Relaxed structures: P21/m HfSe3(001) on F-43m GaN(110)

2 cells of HfSe3(001) on 3 of GaN(110), with [100] along [1-1-2]; the film is strained by +4.6% and +2.4% in the plane and −1.7% along its normal. The learned potential PET-MAD placed the film on the substrate, for up to three pairs of terminations. DFT then relaxed up to 6 Å on each side of the interface, with the rest of the substrate held and the rest of the film rigid, and the same atoms of each slab alone.

The strained slab of P21/m HfSe3(001) alone (12 Hf and 36 Se atoms), relaxed in r2SCAN+rVV10:
48
Lattice="3.1795 4.4965 0 -6.359 4.4965 0 0 0 38.4" pbc="T T F"
Se -0.568 3.906 6.92
Se 0.78 5.838 6.935
Se -3.747 6.156 6.919
Se -2.399 8.087 6.936
Hf 1.692 3.743 8.5
Hf -1.487 5.992 8.5
Se 0.104 1.498 9.464
Se -3.075 3.746 9.464
Se 0.102 4.867 10.422
Se -3.078 7.115 10.422
Hf -1.487 2.621 11.383
Hf -4.666 4.87 11.383
Se -0.539 0.496 12.944
Se -3.718 2.744 12.944
Se 0.735 2.473 12.979
Se -2.444 4.721 12.979
Se -1.713 2.402 16.201
Se -4.893 4.65 16.201
Se 0.209 4.91 16.161
Se -2.971 7.159 16.161
Hf 2.416 4.769 17.762
Hf -0.764 7.018 17.762
Se 0.831 2.524 18.72
Se -2.349 4.772 18.72
Se 0.826 5.894 19.678
Se -2.353 8.142 19.678
Hf -0.759 3.651 20.64
Hf -3.938 5.899 20.64
Se 0.189 1.526 22.201
Se 1.463 3.503 22.235
Se -2.99 3.774 22.201
Se -1.716 5.751 22.235
Se 0.937 5.94 25.418
Se -2.243 8.188 25.418
Se -0.985 3.431 25.457
Se -4.165 5.679 25.457
Hf -0.036 1.302 27.018
Hf -3.215 3.551 27.018
Se 1.558 3.55 27.981
Se -1.621 5.798 27.981
Se -1.626 2.421 28.934
Se -4.806 4.669 28.934
Hf -0.028 4.676 29.906
Hf -3.207 6.924 29.906
Se 0.897 2.572 31.459
Se 2.213 4.518 31.49
Se -2.283 4.82 31.459
Se -0.966 6.766 31.49
